Relaxed structures: P4/mcc NbTe4(110) on C2/c Nb2O5(001)

2 cells of NbTe4(110) on 4 of Nb2O5(001), with [001] along [1-10]; the film is strained by −0.8% and −1.9% in the plane and +1.0% along its normal. The learned potential PET-MAD placed the film on the substrate, for up to three pairs of terminations. DFT then relaxed up to 6 Å on each side of the interface, with the rest of the substrate held and the rest of the film rigid, and the same atoms of each slab alone.

The strained slab of P4/mcc NbTe4(110) alone (12 Nb and 48 Te atoms), relaxed in r2SCAN+rVV10:
60
Lattice="2.434 6.385 0 -17.0381 6.385 0 0 0 26.88" pbc="T T F"
Te -4.493 2.379 6.66
Te -2.306 5.2 6.663
Te -13.012 5.571 6.66
Te -10.825 8.393 6.663
Te -2.139 1.481 7.656
Te -10.658 4.673 7.656
Te -4.661 6.099 7.654
Te -13.18 9.291 7.654
Nb -3.402 3.789 8.896
Nb -11.921 6.981 8.896
Nb -2.183 6.984 8.894
Nb -10.702 10.177 8.894
Te -6.069 2.975 9.632
Te -0.736 4.605 9.634
Te -14.588 6.167 9.632
Te -9.255 7.797 9.634
Te -3.27 1.912 11.083
Te -11.789 5.104 11.083
Te -3.533 5.666 11.082
Te -12.052 8.859 11.082
Te -0.585 0.91 11.27
Te -9.104 4.103 11.27
Te -6.219 6.663 11.27
Te -14.738 9.855 11.27
Te -6.254 3.019 12.574
Te -0.547 4.554 12.577
Te -14.773 6.211 12.574
Te -9.066 7.747 12.577
Nb -7.662 5.382 13.428
Nb -16.181 8.574 13.428
Nb -6.444 8.576 13.426
Nb -14.963 11.768 13.426
Te -1.766 1.359 14.28
Te -10.285 4.552 14.28
Te -5.036 6.212 14.28
Te -13.555 9.405 14.28
Te -7.463 3.478 15.635
Te 0.651 4.09 15.633
Te -15.981 6.67 15.635
Te -7.867 7.283 15.633
Te -4.79 2.489 15.736
Te -2.016 5.089 15.734
Te -13.309 5.682 15.736
Te -10.535 8.281 15.734
Te -1.94 1.409 17.221
Te -10.459 4.601 17.221
Te -4.864 6.17 17.225
Te -13.383 9.363 17.225
Nb -3.402 3.795 17.929
Nb -11.921 6.988 17.929
Nb -2.183 6.987 17.926
Nb -10.702 10.179 17.926
Te -5.854 2.892 19.172
Te -0.951 4.684 19.168
Te -14.373 6.084 19.172
Te -9.47 7.877 19.168
Te -3.463 1.989 20.158
Te -11.982 5.181 20.158
Te -3.337 5.592 20.16
Te -11.856 8.784 20.16
